Relaxed structures: amorphous Si0.7Sc0.3O1.59N0.18 on GaN

The learned potential PET-MAD made the insulator by melting and quenching. DFT then relaxed each cell, the stacks only partly.

A periodic stack with two interfaces, and hydrogen caps where the channel is cut (Ga120H18N129O77Sc13Si31), relaxed in r2SCAN:
388
Lattice="9.5674 5.5237 0 -9.5674 5.5237 0 0 0 46.8331" pbc="T T T"
Ga 0.037 5.531 0.029
Ga 6.439 5.555 0.02
Ga -4.765 8.212 0.004
Ga -1.586 8.333 0.006
Ga -4.713 2.813 0.113
Ga -3.119 5.543 0.107
Ga -6.388 5.578 0.113
N 0.057 1.852 0.548
N 4.818 4.595 0.525
N -4.757 4.661 0.648
N 1.663 4.655 0.61
N 0.008 7.389 0.611
N 3.226 7.394 0.643
N -3.117 1.848 0.689
N 3.194 1.891 0.705
N -1.543 4.602 0.719
N 8.001 4.644 0.656
N -3.155 7.388 0.683
N 1.629 10.102 0.686
Ga 0.012 1.845 2.531
Ga -3.167 1.842 2.611
Ga 3.183 1.856 2.607
Ga -4.782 4.616 2.61
Ga -1.585 4.596 2.623
Ga 1.603 4.601 2.57
Ga 4.786 4.598 2.565
Ga 7.979 4.611 2.593
Ga -3.186 7.372 2.611
Ga -0.002 7.367 2.578
Ga 3.186 7.368 2.6
Ga 1.593 10.122 2.61
N 0 0 3.237
N -4.784 2.762 3.237
N -1.595 2.762 3.237
N 1.595 2.762 3.237
N 4.784 2.762 3.237
N -6.378 5.524 3.237
N -3.189 5.524 3.237
N 0 5.524 3.237
N 3.189 5.524 3.237
N 6.378 5.524 3.237
N -1.595 8.286 3.237
N 1.595 8.286 3.237
Ga 0 0 5.194
Ga -4.784 2.762 5.194
Ga -1.595 2.762 5.194
Ga 1.595 2.762 5.194
Ga 4.784 2.762 5.194
Ga -6.378 5.524 5.194
Ga -3.189 5.524 5.194
Ga 0 5.524 5.194
Ga 3.189 5.524 5.194
Ga 6.378 5.524 5.194
Ga -1.595 8.286 5.194
Ga 1.595 8.286 5.194
N -3.189 1.841 5.835
N 0 1.841 5.835
N 3.189 1.841 5.835
N -7.973 4.603 5.835
N -4.784 4.603 5.835
N -1.595 4.603 5.835
N 1.595 4.603 5.835
N 4.784 4.603 5.835
N 7.973 4.603 5.835
N -3.189 7.365 5.835
N 0 7.365 5.835
N 3.189 7.365 5.835
Ga -3.189 1.841 7.791
Ga 0 1.841 7.791
Ga 3.189 1.841 7.791
Ga -7.973 4.603 7.791
Ga -4.784 4.603 7.791
Ga -1.595 4.603 7.791
Ga 1.595 4.603 7.791
Ga 4.784 4.603 7.791
Ga 7.973 4.603 7.791
Ga -3.189 7.365 7.791
Ga 0 7.365 7.791
Ga 3.189 7.365 7.791
N 0 0 8.432
N -4.784 2.762 8.432
N -1.595 2.762 8.432
N 1.595 2.762 8.432
N 4.784 2.762 8.432
N -6.378 5.524 8.432
N -3.189 5.524 8.432
N 0 5.524 8.432
N 3.189 5.524 8.432
N 6.378 5.524 8.432
N -1.595 8.286 8.432
N 1.595 8.286 8.432
Ga 0 0 10.389
Ga -4.784 2.762 10.389
Ga -1.595 2.762 10.389
Ga 1.595 2.762 10.389
Ga 4.784 2.762 10.389
Ga -6.378 5.524 10.389
Ga -3.189 5.524 10.389
Ga 0 5.524 10.389
Ga 3.189 5.524 10.389
Ga 6.378 5.524 10.389
Ga -1.595 8.286 10.389
Ga 1.595 8.286 10.389
N -3.189 1.841 11.029
N 0 1.841 11.029
N 3.189 1.841 11.029
N -7.973 4.603 11.029
N -4.784 4.603 11.029
N -1.595 4.603 11.029
N 1.595 4.603 11.029
N 4.784 4.603 11.029
N 7.973 4.603 11.029
N -3.189 7.365 11.029
N 0 7.365 11.029
N 3.189 7.365 11.029
H -3.189 1.841 12.049
H 0 1.841 12.049
H 3.189 1.841 12.049
H -7.973 4.603 12.049
H -1.595 4.603 12.049
H 4.784 4.603 12.049
H -3.189 7.365 12.049
H 0 7.365 12.049
H 3.189 7.365 12.049
H -3.189 1.841 16.009
H 0 1.841 16.009
H 3.189 1.841 16.009
H -7.973 4.603 16.009
H -1.595 4.603 16.009
H 4.784 4.603 16.009
H -3.189 7.365 16.009
H 0 7.365 16.009
H 3.189 7.365 16.009
N -3.189 1.841 17.029
N 0 1.841 17.029
N 3.189 1.841 17.029
N -7.973 4.603 17.029
N -4.784 4.603 17.029
N -1.595 4.603 17.029
N 1.595 4.603 17.029
N 4.784 4.603 17.029
N 7.973 4.603 17.029
N -3.189 7.365 17.029
N 0 7.365 17.029
N 3.189 7.365 17.029
Ga 0 0 17.669
Ga -4.784 2.762 17.669
Ga -1.595 2.762 17.669
Ga 1.595 2.762 17.669
Ga 4.784 2.762 17.669
Ga -6.378 5.524 17.669
Ga -3.189 5.524 17.669
Ga 0 5.524 17.669
Ga 3.189 5.524 17.669
Ga 6.378 5.524 17.669
Ga -1.595 8.286 17.669
Ga 1.595 8.286 17.669
N 0 0 19.626
N -4.784 2.762 19.626
N -1.595 2.762 19.626
N 1.595 2.762 19.626
N 4.784 2.762 19.626
N -6.378 5.524 19.626
N -3.189 5.524 19.626
N 0 5.524 19.626
N 3.189 5.524 19.626
N 6.378 5.524 19.626
N -1.595 8.286 19.626
N 1.595 8.286 19.626
Ga -3.189 1.841 20.266
Ga 0 1.841 20.266
Ga 3.189 1.841 20.266
Ga -7.973 4.603 20.266
Ga -4.784 4.603 20.266
Ga -1.595 4.603 20.266
Ga 1.595 4.603 20.266
Ga 4.784 4.603 20.266
Ga 7.973 4.603 20.266
Ga -3.189 7.365 20.266
Ga 0 7.365 20.266
Ga 3.189 7.365 20.266
N -3.189 1.841 22.223
N 0 1.841 22.223
N 3.189 1.841 22.223
N -7.973 4.603 22.223
N -4.784 4.603 22.223
N -1.595 4.603 22.223
N 1.595 4.603 22.223
N 4.784 4.603 22.223
N 7.973 4.603 22.223
N -3.189 7.365 22.223
N 0 7.365 22.223
N 3.189 7.365 22.223
Ga 0 0 22.863
Ga -4.784 2.762 22.863
Ga -1.595 2.762 22.863
Ga 1.595 2.762 22.863
Ga 4.784 2.762 22.863
Ga -6.378 5.524 22.863
Ga -3.189 5.524 22.863
Ga 0 5.524 22.863
Ga 3.189 5.524 22.863
Ga 6.378 5.524 22.863
Ga -1.595 8.286 22.863
Ga 1.595 8.286 22.863
N 0 0 24.82
N -4.784 2.762 24.82
N -1.595 2.762 24.82
N 1.595 2.762 24.82
N 4.784 2.762 24.82
N -6.378 5.524 24.82
N -3.189 5.524 24.82
N 0 5.524 24.82
N 3.189 5.524 24.82
N 6.378 5.524 24.82
N -1.595 8.286 24.82
N 1.595 8.286 24.82
Ga -1.603 4.607 25.444
Ga 4.779 4.58 25.449
Ga 3.185 7.364 25.378
Ga -1.586 10.113 25.438
Ga -0.001 1.837 25.468
Ga -3.209 1.86 25.481
Ga -7.983 4.615 25.502
Ga -4.792 4.609 25.474
Ga 1.58 4.598 25.474
Ga -6.374 7.358 25.47
Ga -3.192 7.361 25.526
Ga 0.021 7.363 25.479
N 3.154 7.293 27.238
N -0.046 1.819 27.393
N 4.782 4.532 27.423
N -4.84 4.595 27.411
N -1.638 4.595 27.352
N -6.384 7.334 27.379
N 0.078 7.344 27.44
N -1.643 10.068 27.378
N 1.543 4.576 27.458
N -3.183 7.337 27.526
N 6.269 7.374 27.524
N 1.51 10.158 27.484
Ga 6.358 5.501 27.845
Ga 3.176 5.5 27.93
Ga -1.619 2.746 28.04
Ga 1.567 2.706 28.033
Ga -0.076 5.492 28.01
Ga -6.414 5.507 28.112
Ga -3.241 5.457 28.099
Ga 9.449 5.533 28.126
Ga -1.54 8.249 28.089
Ga 1.721 8.304 28.05
Ga 4.549 8.303 28.081
Ga -4.824 8.227 28.168
O 3.121 8.739 29.383
O 3.57 5.927 29.632
O 8.613 5.698 29.745
O 1.787 2.579 29.815
O -1.51 3.009 29.802
O -0.971 8.198 29.825
O -3.263 5.02 29.882
O -0.704 5.547 29.934
O 4.447 2.624 29.983
O -6.331 5.836 29.975
Si 3.086 1.903 30.491
Si -1.902 4.386 30.505
O 1.255 6.893 30.708
Si -0.389 7.014 30.722
Si 2.743 6.181 30.95
O 0.991 10.114 31.064
Sc -6.77 4.132 31.152
Si 9.251 5.544 31.227
O 0.117 1.5 31.788
O 2.736 4.791 31.769
O 3.497 7.325 31.861
O 2.747 1.72 32.099
O -1.786 4.29 32.069
O -1.096 7.062 32.154
O 8.266 4.857 32.312
Si 1.28 1.856 32.856
O 5.949 5.927 33.134
O 1.183 3.484 33.337
O 2.406 9.042 33.266
Si 2.486 4.543 33.363
Si 3.006 7.447 33.437
Si 7.139 4.878 33.482
O -4.899 4.837 33.589
Si -1.763 7.491 33.601
N -2.966 8.727 33.645
Sc -0.957 4.221 33.85
N 1.997 6.141 33.875
O 3.812 3.885 34.047
O 0.986 0.988 34.149
O -2.517 6.064 34.076
Si -6.042 3.988 34.461
O -0.421 7.712 34.498
Sc 6.137 7.256 34.593
N 4.081 7.898 34.648
Si 5.163 3.138 34.718
Si -4.008 5.706 34.656
O -1.58 2.648 34.788
O -4.8 7.08 34.914
N 7.626 5.472 35.044
Si 0.698 6.63 35.084
O -0.087 5.252 35.189
Sc -0.345 1.255 35.574
O -6.621 4.853 35.63
O -3.84 4.653 35.899
N 5.618 3.706 36.219
O 5.474 6.391 36.293
O 1.573 7.254 36.255
Si 6.546 5.124 36.357
Sc 3.313 6.312 36.541
O 1.339 2.08 36.58
O 2.415 4.558 36.631
Sc -6.922 6.024 37.145
Si 1.405 3.541 37.328
Si -4.146 4.549 37.544
O -0.084 4.124 37.596
O -8.276 4.92 37.939
N 7.31 4.984 37.852
O -5.054 5.815 37.916
O -1.344 2.007 38.023
O -4.884 3.154 38.05
O -1.798 7.227 38.004
Sc -3.156 8.625 38.108
O -2.672 4.441 38.189
Si -1.304 3.604 38.515
O 3.667 6.285 38.565
O 1.957 3.083 38.802
Si 7.552 6.269 38.88
Si 4.69 7.433 39.119
Si -0.765 7.266 39.223
Si 1.153 9.503 39.24
O 0.432 6.223 39.372
O 6.177 6.937 39.421
O 2.163 8.3 39.436
O -0.327 8.822 39.431
O -1.199 3.797 40.102
Sc 2.186 6.449 40.102
O -3.466 8.887 40.062
O 8.445 5.989 40.219
Si 2 2.895 40.382
O 3.395 2.04 40.531
O -8.196 5.028 40.494
O -1.705 6.942 40.603
O 4.108 7.506 40.673
Si 0.238 0.485 41.084
O 0.852 2 41.117
O 2.064 4.321 41.155
Sc -2.391 4.934 41.181
Si -2.82 8.025 41.215
O -4.032 3.964 41.572
Si -5.485 7.305 41.944
N -3.865 6.906 42.006
Si 4.553 8.332 42.024
O -2.18 8.779 42.533
O 0.026 10.952 42.602
O 5.384 7.102 42.834
O -6.426 6.337 42.94
O 1.867 6.316 42.878
O 3.748 3.061 42.974
O -1.548 5.082 42.956
N 3.19 8.707 42.991
Sc 2.087 4.349 43.206
Sc -7.726 4.769 43.717
Si 2.536 7.411 43.84
Sc 8.075 4.676 43.858
Sc -2.971 7.247 43.927
Si -6.312 7.379 44.347
Si 5.258 6.873 44.408
Si -1.405 4.678 44.492
O 3.652 6.294 44.734
N 2.099 2.991 44.863
O 6.38 5.764 44.917
O -1.522 3.141 44.978
O 0.007 5.305 45.039
O -4.76 7.558 45.042
O 1.655 8.217 44.964
O 0.099 10.542 45.036
O -2.652 5.603 45.143
O -1.926 8.559 45.052
O -4.332 2.741 45.184
O -6.752 5.88 45.172
Ga 1.644 2.814 46.664
Ga -1.552 2.793 46.791
Ga -9.498 5.501 46.799
Ga 3.243 5.579 46.828
Ga 1.608 8.296 46.827

A periodic stack with two interfaces, and hydrogen caps where the channel is cut (Ga120H18N129O77Sc13Si31), relaxed in r2SCAN:
388
Lattice="9.5674 5.5237 0 -9.5674 5.5237 0 0 0 46.9729" pbc="T T T"
Ga 1.604 2.828 0.116
Ga 3.18 5.538 0.05
Ga -1.632 2.749 0.211
Ga -3.189 5.567 0.318
N 8.005 4.646 0.546
N 3.248 1.946 0.625
N -7.974 4.638 0.607
N -3.126 7.427 0.577
N -0.002 7.366 0.59
N 6.299 7.398 0.64
N 0.013 1.852 0.708
N -1.61 4.622 0.706
N 1.568 4.649 0.698
N 4.809 4.649 0.659
N -4.809 4.703 0.689
N 3.195 7.381 0.656
Ga -0.001 7.368 2.547
Ga -1.582 10.132 2.53
Ga 0.01 1.827 2.624
Ga 3.205 1.857 2.574
Ga -7.979 4.608 2.557
Ga -4.803 4.608 2.633
Ga 1.59 4.612 2.616
Ga 4.787 4.608 2.585
Ga -3.177 7.401 2.58
Ga 3.186 7.364 2.584
Ga 6.352 7.359 2.597
Ga -1.581 4.607 2.652
N 0 0 3.237
N -4.784 2.762 3.237
N -1.595 2.762 3.237
N 1.595 2.762 3.237
N 4.784 2.762 3.237
N -6.378 5.524 3.237
N -3.189 5.524 3.237
N 0 5.524 3.237
N 3.189 5.524 3.237
N 6.378 5.524 3.237
N -1.595 8.286 3.237
N 1.595 8.286 3.237
Ga 0 0 5.194
Ga -4.784 2.762 5.194
Ga -1.595 2.762 5.194
Ga 1.595 2.762 5.194
Ga 4.784 2.762 5.194
Ga -6.378 5.524 5.194
Ga -3.189 5.524 5.194
Ga 0 5.524 5.194
Ga 3.189 5.524 5.194
Ga 6.378 5.524 5.194
Ga -1.595 8.286 5.194
Ga 1.595 8.286 5.194
N -3.189 1.841 5.835
N 0 1.841 5.835
N 3.189 1.841 5.835
N -7.973 4.603 5.835
N -4.784 4.603 5.835
N -1.595 4.603 5.835
N 1.595 4.603 5.835
N 4.784 4.603 5.835
N 7.973 4.603 5.835
N -3.189 7.365 5.835
N 0 7.365 5.835
N 3.189 7.365 5.835
Ga -3.189 1.841 7.791
Ga 0 1.841 7.791
Ga 3.189 1.841 7.791
Ga -7.973 4.603 7.791
Ga -4.784 4.603 7.791
Ga -1.595 4.603 7.791
Ga 1.595 4.603 7.791
Ga 4.784 4.603 7.791
Ga 7.973 4.603 7.791
Ga -3.189 7.365 7.791
Ga 0 7.365 7.791
Ga 3.189 7.365 7.791
N 0 0 8.432
N -4.784 2.762 8.432
N -1.595 2.762 8.432
N 1.595 2.762 8.432
N 4.784 2.762 8.432
N -6.378 5.524 8.432
N -3.189 5.524 8.432
N 0 5.524 8.432
N 3.189 5.524 8.432
N 6.378 5.524 8.432
N -1.595 8.286 8.432
N 1.595 8.286 8.432
Ga 0 0 10.389
Ga -4.784 2.762 10.389
Ga -1.595 2.762 10.389
Ga 1.595 2.762 10.389
Ga 4.784 2.762 10.389
Ga -6.378 5.524 10.389
Ga -3.189 5.524 10.389
Ga 0 5.524 10.389
Ga 3.189 5.524 10.389
Ga 6.378 5.524 10.389
Ga -1.595 8.286 10.389
Ga 1.595 8.286 10.389
N -3.189 1.841 11.029
N 0 1.841 11.029
N 3.189 1.841 11.029
N -7.973 4.603 11.029
N -4.784 4.603 11.029
N -1.595 4.603 11.029
N 1.595 4.603 11.029
N 4.784 4.603 11.029
N 7.973 4.603 11.029
N -3.189 7.365 11.029
N 0 7.365 11.029
N 3.189 7.365 11.029
H -3.189 1.841 12.049
H 0 1.841 12.049
H 3.189 1.841 12.049
H -7.973 4.603 12.049
H -1.595 4.603 12.049
H 4.784 4.603 12.049
H -3.189 7.365 12.049
H 0 7.365 12.049
H 3.189 7.365 12.049
H -3.189 1.841 16.009
H 0 1.841 16.009
H 3.189 1.841 16.009
H -7.973 4.603 16.009
H -1.595 4.603 16.009
H 4.784 4.603 16.009
H -3.189 7.365 16.009
H 0 7.365 16.009
H 3.189 7.365 16.009
N -3.189 1.841 17.029
N 0 1.841 17.029
N 3.189 1.841 17.029
N -7.973 4.603 17.029
N -4.784 4.603 17.029
N -1.595 4.603 17.029
N 1.595 4.603 17.029
N 4.784 4.603 17.029
N 7.973 4.603 17.029
N -3.189 7.365 17.029
N 0 7.365 17.029
N 3.189 7.365 17.029
Ga 0 0 17.669
Ga -4.784 2.762 17.669
Ga -1.595 2.762 17.669
Ga 1.595 2.762 17.669
Ga 4.784 2.762 17.669
Ga -6.378 5.524 17.669
Ga -3.189 5.524 17.669
Ga 0 5.524 17.669
Ga 3.189 5.524 17.669
Ga 6.378 5.524 17.669
Ga -1.595 8.286 17.669
Ga 1.595 8.286 17.669
N 0 0 19.626
N -4.784 2.762 19.626
N -1.595 2.762 19.626
N 1.595 2.762 19.626
N 4.784 2.762 19.626
N -6.378 5.524 19.626
N -3.189 5.524 19.626
N 0 5.524 19.626
N 3.189 5.524 19.626
N 6.378 5.524 19.626
N -1.595 8.286 19.626
N 1.595 8.286 19.626
Ga -3.189 1.841 20.266
Ga 0 1.841 20.266
Ga 3.189 1.841 20.266
Ga -7.973 4.603 20.266
Ga -4.784 4.603 20.266
Ga -1.595 4.603 20.266
Ga 1.595 4.603 20.266
Ga 4.784 4.603 20.266
Ga 7.973 4.603 20.266
Ga -3.189 7.365 20.266
Ga 0 7.365 20.266
Ga 3.189 7.365 20.266
N -3.189 1.841 22.223
N 0 1.841 22.223
N 3.189 1.841 22.223
N -7.973 4.603 22.223
N -4.784 4.603 22.223
N -1.595 4.603 22.223
N 1.595 4.603 22.223
N 4.784 4.603 22.223
N 7.973 4.603 22.223
N -3.189 7.365 22.223
N 0 7.365 22.223
N 3.189 7.365 22.223
Ga 0 0 22.863
Ga -4.784 2.762 22.863
Ga -1.595 2.762 22.863
Ga 1.595 2.762 22.863
Ga 4.784 2.762 22.863
Ga -6.378 5.524 22.863
Ga -3.189 5.524 22.863
Ga 0 5.524 22.863
Ga 3.189 5.524 22.863
Ga 6.378 5.524 22.863
Ga -1.595 8.286 22.863
Ga 1.595 8.286 22.863
N 0 0 24.82
N -4.784 2.762 24.82
N -1.595 2.762 24.82
N 1.595 2.762 24.82
N 4.784 2.762 24.82
N -6.378 5.524 24.82
N -3.189 5.524 24.82
N 0 5.524 24.82
N 3.189 5.524 24.82
N 6.378 5.524 24.82
N -1.595 8.286 24.82
N 1.595 8.286 24.82
Ga 1.584 4.611 25.347
Ga -1.595 4.61 25.426
Ga 4.78 4.617 25.45
Ga -6.387 7.347 25.449
Ga 0.012 1.836 25.48
Ga -4.774 4.588 25.451
Ga 6.363 7.348 25.495
Ga -3.169 7.357 25.466
Ga 0.005 7.376 25.464
Ga 3.182 7.366 25.54
Ga -1.586 10.13 25.549
Ga 1.58 10.109 25.456
N 1.523 4.6 27.199
N -1.619 4.596 27.333
N -4.749 4.535 27.36
N 4.733 4.573 27.427
N -0.009 7.386 27.358
N 1.572 10.066 27.357
N 0.062 1.847 27.484
N -6.378 7.291 27.469
N 6.367 7.278 27.455
N -3.18 7.357 27.471
N 7.997 4.618 27.579
N 3.184 7.294 27.592
Ga -1.595 2.747 27.9
Ga -0.023 5.531 27.921
Ga -4.789 8.254 27.852
Ga 1.659 2.854 28.001
Ga -6.354 5.368 27.98
Ga 3.057 5.374 28.015
Ga -3.194 5.484 28.051
Ga -9.457 5.521 28.16
Ga 6.334 5.46 28.219
Ga -1.552 8.258 28.167
Ga 1.568 8.277 28.202
Ga 4.793 8.262 28.197
O 2.384 3.937 29.464
O -6.481 4.55 29.62
O -1.719 3.064 29.713
N 0.264 5.624 29.749
O 5.968 4.904 29.934
O -3.242 5.279 29.862
O -4.313 2.813 29.97
O -8.855 5.672 29.951
O -1.398 7.904 29.959
O 1.174 8.157 29.989
Si -3.135 3.791 30.437
Si 1.223 4.501 30.546
Si -0.028 7.155 30.467
Si -7.35 5.434 30.638
O -6.342 6.736 30.799
Si -1.09 2.683 31.25
N 0.47 3.238 31.367
O -1.342 1.147 31.473
Si 5.493 4.659 31.455
O 4.659 3.247 31.566
O 2.12 5.139 31.751
O -2.38 3.581 31.887
O 4.542 5.81 32.048
O -0.018 6.785 32.047
Sc -0.416 10.577 31.974
O -7.848 4.934 32.113
Si -5.526 7.341 32.103
O 6.782 4.729 32.467
O -4.194 6.459 32.545
Si 3.123 5.929 32.805
Sc 1.663 3.423 33.112
O 2.884 7.44 33.177
N -0.857 8.921 33.284
N 2.894 1.804 33.359
Si -0.439 7.331 33.515
O -0.073 0.564 33.826
O -1.821 6.288 33.927
Si -3.416 6.804 33.931
Si -2.321 9.492 33.86
Sc -7.521 5.644 33.974
O 2.82 4.933 34.093
O -3.458 8.39 34.165
O 0.381 3.609 34.559
O -6.035 4.311 34.651
O 0.624 7.021 34.677
Si -1.06 0.716 35.122
Sc -1.329 4.396 35.113
Sc 2.657 7.798 35.096
O -2.07 2.064 35.153
O -4.19 6.176 35.18
N 7.404 4.94 35.276
Si -4.93 4.844 35.715
O -3.548 3.874 35.762
Sc 1.722 4.644 35.9
O 4.632 7.182 36.03
Si -3.448 2.264 36.133
O 0.004 0.835 36.348
O -0.276 5.189 36.448
O -1.485 8.082 36.364
O 1.624 9.047 36.38
O 2.113 6.446 36.62
Si -2.226 9.451 36.732
Sc 0.124 7.155 36.908
O 3.2 4.107 37.118
O 5.824 3.674 37.188
N -5.704 5.067 37.202
O -2.903 1.955 37.617
Si -7.139 4.123 37.694
Si -0.115 0.268 37.895
O -3.203 5.919 37.945
O -1.336 10.239 37.875
Sc 3.572 6.316 37.951
Si 4.43 3.498 38.06
O -8.253 5.185 38.324
Si -4.797 6.013 38.378
O -1.574 3.996 38.577
N 2.921 8.337 38.63
N -5.383 7.519 38.747
O -0.557 1.54 38.802
Si -1.913 2.447 38.844
O -0.672 6.569 38.826
Si -1.941 5.548 38.916
O 4.54 4.795 39.096
O -4.931 5.162 39.798
O 2.274 6.155 39.828
O -2.69 2.207 40.194
Si 2.866 7.696 40.186
O -2.463 5.722 40.46
O 2.798 3.248 40.911
Sc 3.681 5.052 40.917
Sc 0.078 6.496 40.897
Sc -6.292 6.837 40.896
N 4.299 7.211 40.918
O 0.061 4.646 40.975
O -7.627 5.336 41.038
Si -3.916 5.331 41.124
O 1.605 8.241 41.139
Si -3.79 2.325 41.404
O -3.831 3.898 41.851
O -4.634 6.497 41.932
Sc 1.172 3.53 42.023
Si 1.606 9.673 42.026
O -0.831 7.338 42.483
O 6.507 7.024 42.6
O 2.228 5.182 42.691
O 0.169 9.717 42.824
O 1.806 1.651 42.959
O -6.757 3.985 43.115
O -0.506 2.959 43.224
O 4.677 4.757 43.192
O -2.374 9.535 43.166
Si -0.966 8.633 43.394
Sc -1.695 1.171 43.81
Si 3.332 5.548 43.803
O 3.698 7.102 43.77
Si 5.927 4.275 44.149
Si 3.16 8.518 44.336
Si 1.563 1.252 44.464
Si -0.33 3.517 44.704
O 0.162 0.464 44.979
O -1.013 8.419 45.014
O 6.471 5.579 45.074
O 1.15 2.79 45.227
O -0.245 5.026 45.192
O -6.758 6.153 45.234
O 1.804 8.241 45.168
O -4.085 8.637 45.165
O -5.213 3.531 45.299
O 3.069 5.038 45.292
O -1.601 2.688 45.353
Ga -1.518 8.335 46.753
Ga 0.037 0.056 46.857
Ga 4.844 2.858 46.871
Ga -0.006 5.532 46.947
Ga -6.395 5.601 46.923
Ga 1.597 8.298 46.942
Ga -4.844 2.86 46.951
Ga 6.372 5.559 46.952
